Relaxed crystal structures

Be2Si3C4 (P-42m), relaxed in HSE06:
{"group": "P-42m", "cell": {"a": 4.408, "c": 4.24}, "sites": [["Be", "1a", 0, 0, 0], ["Be", "1c", 0, 0, 0.5], ["Si", "1d", 0.5, 0.5, 0], ["Si", "2f", 0.5, 0, 0.5], ["C", "4n", 0.2443, 0.2443, 0.2563]]}

Al4Si12C15 (I-43m), relaxed in HSE06:
{"group": "I-43m", "cell": {"a": 8.841}, "sites": [["Al", "8c", 0.1486, 0.1486, 0.1486], ["Si", "24g", 0.3751, 0.3751, 0.1223], ["C", "24g", 0.2552, 0.2552, 0.9895], ["C", "6b", 0, 0.5, 0.5]]}

Si12B4C15 (I-43m), relaxed in HSE06:
{"group": "I-43m", "cell": {"a": 8.523}, "sites": [["B", "8c", 0.1569, 0.1569, 0.1569], ["Si", "24g", 0.3797, 0.3797, 0.132], ["C", "24g", 0.2431, 0.2431, 0.0144], ["C", "6b", 0, 0.5, 0.5]]}

Si14B4C17 (R3m), relaxed in HSE06:
{"group": "R3m", "cell": {"a": 9.042, "c": 14.839}, "sites": [["B", "3a", 0, 0, 0.157], ["B", "9b", 0.139, 0.861, 0.95], ["Si", "3a", 0, 0, 0.4617], ["Si", "3a", 0, 0, 0.8055], ["Si", "18c", 0.3272, 0.9991, 0.1267], ["Si", "9b", 0.4435, 0.5565, 0.9606], ["Si", "9b", 0.7813, 0.2187, 0.9599], ["C", "3a", 0, 0, 0.3371], ["C", "3a", 0, 0, 0.6746], ["C", "18c", 0.3172, 0.9905, 0.9988], ["C", "9b", 0.1023, 0.8977, 0.167], ["C", "9b", 0.4448, 0.5552, 0.1677], ["C", "9b", 0.7811, 0.2189, 0.1772]]}

Si40C39 (I-4), relaxed in HSE06:
{"group": "I-4", "cell": {"a": 13.663, "c": 8.787}, "sites": [["Si", "8g", 0.0887, 0.0443, 0.1415], ["Si", "8g", 0.6, 0.0503, 0.1247], ["Si", "8g", 0.2957, 0.1477, 0.1265], ["Si", "8g", 0.8012, 0.1485, 0.125], ["Si", "8g", 0.498, 0.2482, 0.1238], ["Si", "8g", 0.0006, 0.2479, 0.1249], ["Si", "8g", 0.701, 0.3485, 0.1236], ["Si", "8g", 0.1996, 0.3501, 0.125], ["Si", "8g", 0.9003, 0.4489, 0.1256], ["Si", "8g", 0.3979, 0.4494, 0.1205], ["C", "2b", 0, 0, 0.5], ["C", "4f", 0, 0.5, 0.0006], ["C", "8g", 0.1907, 0.0954, 0.0026], ["C", "8g", 0.2995, 0.9002, 0], ["C", "8g", 0.3964, 0.1977, 0.0004], ["C", "8g", 0.4003, 0.7021, 0.0021], ["C", "8g", 0.1509, 0.9478, 0.2565], ["C", "8g", 0.0497, 0.152, 0.2568], ["C", "8g", 0.3498, 0.0491, 0.2501], ["C", "8g", 0.2501, 0.2507, 0.2506], ["C", "8g", 0.9506, 0.3491, 0.2497]]}

Si31C33 (P-43m), relaxed in r2SCAN:
{"group": "P-43m", "cell": {"a": 8.67}, "sites": [["C", "1a", 0, 0, 0], ["Si", "1b", 0.5, 0.5, 0.5], ["Si", "3c", 0, 0.5, 0.5], ["Si", "3d", 0.5, 0, 0], ["Si", "12i", 0.2462, 0.2462, -0.0015], ["Si", "12i", 0.2496, 0.2496, 0.4996], ["C", "4e", 0.1117, 0.1117, 0.1117], ["C", "4e", 0.6251, 0.6251, 0.6251], ["C", "12i", 0.3729, 0.3729, 0.1246], ["C", "12i", 0.875, 0.875, 0.6248]]}

Si39C41 (P-4m2), relaxed in HSE06:
{"group": "P-4m2", "cell": {"a": 6.129, "c": 21.64}, "sites": [["C", "1a", 0, 0, 0], ["Si", "1b", 0.5, 0.5, 0], ["Si", "2g", 0, 0.5, 1.0009], ["Si", "8l", 0.2443, 0.2466, 0.0972], ["Si", "2e", 0, 0, 0.1989], ["Si", "2f", 0.5, 0.5, 0.1962], ["Si", "2g", 0, 0.5, 0.1985], ["Si", "2g", 0, 0.5, 0.802], ["Si", "8l", 0.2509, 0.2504, 0.2986], ["Si", "2e", 0, 0, 0.399], ["Si", "2f", 0.5, 0.5, 0.3995], ["Si", "2g", 0, 0.5, 0.3993], ["Si", "2g", 0, 0.5, 0.6007], ["Si", "4i", 0.2498, 0.2498, 0.5], ["C", "4j", 0.2237, 0, 0.0441], ["C", "4k", 0.2499, 0.5, 0.0495], ["C", "4j", 0.2499, 0, 0.851], ["C", "4k", 0.2446, 0.5, 0.854], ["C", "4j", 0.2509, 0, 0.2486], ["C", "4k", 0.2519, 0.5, 0.2478], ["C", "4j", 0.2506, 0, 0.6513], ["C", "4k", 0.2503, 0.5, 0.6508], ["C", "4j", 0.2497, 0, 0.4496], ["C", "4k", 0.2498, 0.5, 0.4497]]}

Si35C37 (P3m1), relaxed in HSE06:
{"group": "P3m1", "cell": {"a": 9.178, "c": 10.011}, "sites": [["C", "1a", 0, 0, 0], ["Si", "1b", "1/3", "2/3", 0.0001], ["Si", "1c", "2/3", "1/3", -0.0009], ["Si", "6e", 0.3288, -0.0013, -0.0002], ["C", "1a", 0, 0, 0.1651], ["C", "1b", "1/3", "2/3", 0.1876], ["C", "1c", "2/3", "1/3", 0.1867], ["C", "6e", 0.3338, 0.0001, 0.1866], ["Si", "3d", 0.11, 0.89, 0.2438], ["Si", "3d", 0.4445, 0.5555, 0.2498], ["Si", "3d", 0.7778, 0.2222, 0.2491], ["C", "3d", 0.1102, 0.8898, 0.4338], ["C", "3d", 0.4446, 0.5554, 0.4384], ["C", "3d", 0.7777, 0.2223, 0.4372], ["Si", "1a", 0, 0, 0.4975], ["Si", "1b", "1/3", "2/3", 0.4998], ["Si", "1c", "2/3", "1/3", 0.499], ["Si", "6e", 0.3324, 0.0003, 0.499], ["C", "1a", 0, 0, 0.684], ["C", "1b", "1/3", "2/3", 0.6872], ["C", "1c", "2/3", "1/3", 0.6862], ["C", "6e", 0.3321, 0.0003, 0.6879], ["Si", "3d", 0.2222, 0.7778, 0.7499], ["Si", "3d", 0.5556, 0.4444, 0.7489], ["Si", "3d", 0.8913, 0.1087, 0.7524], ["C", "3d", 0.2226, 0.7774, 0.9378], ["C", "3d", 0.5556, 0.4444, 0.9371], ["C", "3d", 0.9012, 0.0988, 0.9442]]}

Si35C37 (P-4m2), relaxed in r2SCAN:
{"group": "P-4m2", "cell": {"a": 9.202, "c": 8.673}, "sites": [["C", "1a", 0, 0, 0], ["Si", "4j", 0.3296, 0, 0.9984], ["Si", "4h", 0.3335, 0.3335, 0], ["Si", "1d", 0, 0, 0.5], ["Si", "4j", 0.3326, 0, 0.4988], ["Si", "4i", 0.3315, 0.3315, 0.5], ["Si", "8l", 0.1629, 0.165, 0.2456], ["Si", "4k", 0.1662, 0.5, 0.2506], ["Si", "4k", 0.1663, 0.5, 0.7509], ["Si", "2f", 0.5, 0.5, 0.2518], ["C", "4j", 0.1491, 0, 0.1114], ["C", "8l", 0.1667, 0.3339, 0.125], ["C", "2g", 0, 0.5, 0.8757], ["C", "4k", 0.3338, 0.5, 0.8744], ["C", "4j", 0.1668, 0, 0.6249], ["C", "8l", 0.165, 0.3313, 0.6283], ["C", "2g", 0, 0.5, 0.3765], ["C", "4k", 0.3321, 0.5, 0.3767]]}

Si35C37 (P-4m2), relaxed in HSE06:
{"group": "P-4m2", "cell": {"a": 9.186, "c": 8.655}, "sites": [["C", "1a", 0, 0, 0], ["Si", "4j", 0.3294, 0, 0.9984], ["Si", "4h", 0.3336, 0.3336, 0], ["Si", "1d", 0, 0, 0.5], ["Si", "4j", 0.3325, 0, 0.4988], ["Si", "4i", 0.3314, 0.3314, 0.5], ["Si", "8l", 0.1628, 0.1648, 0.2453], ["Si", "4k", 0.1662, 0.5, 0.2506], ["Si", "4k", 0.1663, 0.5, 0.7509], ["Si", "2f", 0.5, 0.5, 0.252], ["C", "4j", 0.148, 0, 0.1106], ["C", "8l", 0.1667, 0.3339, 0.125], ["C", "2g", 0, 0.5, 0.8758], ["C", "4k", 0.3338, 0.5, 0.8743], ["C", "4j", 0.1668, 0, 0.6249], ["C", "8l", 0.1649, 0.3312, 0.6285], ["C", "2g", 0, 0.5, 0.3765], ["C", "4k", 0.332, 0.5, 0.3769]]}

Si35C37 (P-42m), relaxed in HSE06:
{"group": "P-42m", "cell": {"a": 12.989, "c": 4.329}, "sites": [["C", "1a", 0, 0, 0], ["Si", "4i", 0.3311, 0, 0], ["Si", "4n", 0.332, 0.332, -0.0008], ["Si", "4n", 0.1629, 0.1629, 0.9955], ["Si", "4l", 0.1662, 0.5, 0], ["Si", "1d", 0.5, 0.5, 0], ["Si", "4k", 0.1605, 0, 0.5], ["Si", "2f", 0.5, 0, 0.5], ["Si", "8o", 0.1659, 0.3322, 0.4985], ["Si", "4j", 0.3328, 0.5, 0.5], ["C", "4n", 0.0735, 0.0735, 0.2208], ["C", "4n", 0.2474, 0.2474, 0.2477], ["C", "4n", 0.416, 0.416, 0.2497], ["C", "8o", 0.4159, 0.083, 0.2488], ["C", "8o", 0.2476, 0.0828, 0.744], ["C", "8o", 0.4161, 0.2492, 0.7491]]}

Si35C37 (Pm), relaxed in HSE06:
{"group": "Pm", "cell": {"a": 3.077, "b": 18.362, "c": 12.999, "beta": 90.45}, "sites": [["C", "1a", 0.126, 0, 0.983], ["Si", "2c", 0.003, 0.1623, -0.0006], ["Si", "2c", -0.0022, 0.3317, -0.001], ["Si", "1b", -0.0025, 0.5, -0.001], ["C", "1a", 0.3486, 0, 0.0751], ["C", "2c", 0.5002, 0.1659, 0.0813], ["C", "2c", 0.4986, 0.3327, 0.082], ["C", "1b", 0.4986, 0.5, 0.0823], ["Si", "2c", 0.4589, 0.0818, 0.1601], ["Si", "2c", 0.4972, 0.2492, 0.165], ["Si", "2c", 0.4977, 0.4163, 0.1656], ["C", "2c", -0.0339, 0.0821, 0.2454], ["C", "2c", -0.0029, 0.2494, 0.2481], ["C", "2c", -0.0013, 0.4163, 0.2491], ["Si", "1a", -0.0206, 0, 0.3304], ["Si", "2c", -0.0163, 0.1655, 0.3303], ["Si", "2c", -0.0025, 0.3326, 0.3325], ["Si", "1b", -0.0024, 0.5, 0.3326], ["C", "1a", 0.4844, 0, 0.4142], ["C", "2c", 0.4878, 0.1659, 0.4141], ["C", "2c", 0.4987, 0.3326, 0.4161], ["C", "1b", 0.4987, 0.5, 0.416], ["Si", "2c", 0.4935, 0.083, 0.498], ["Si", "2c", 0.4954, 0.2487, 0.4993], ["Si", "2c", 0.4975, 0.4163, 0.4995], ["C", "2c", -0.0022, 0.0831, 0.5814], ["C", "2c", -0.0016, 0.2484, 0.5835], ["C", "2c", -0.0014, 0.4162, 0.5829], ["Si", "1a", 0.0058, 0, 0.6645], ["Si", "2c", 0.0045, 0.1647, 0.6677], ["Si", "2c", -0.0028, 0.3324, 0.6663], ["Si", "1b", -0.0026, 0.5, 0.6661], ["C", "1a", 0.5102, 0, 0.7469], ["C", "2c", 0.509, 0.1639, 0.7524], ["C", "2c", 0.4985, 0.3321, 0.7497], ["C", "1b", 0.4985, 0.5, 0.7494], ["Si", "2c", 0.5232, 0.0791, 0.8358], ["Si", "2c", 0.5001, 0.2482, 0.8333], ["Si", "2c", 0.4973, 0.4161, 0.8326], ["C", "2c", 0.0296, 0.0727, 0.9223], ["C", "2c", 0.0003, 0.2469, 0.916], ["C", "2c", -0.0016, 0.4159, 0.9158]]}
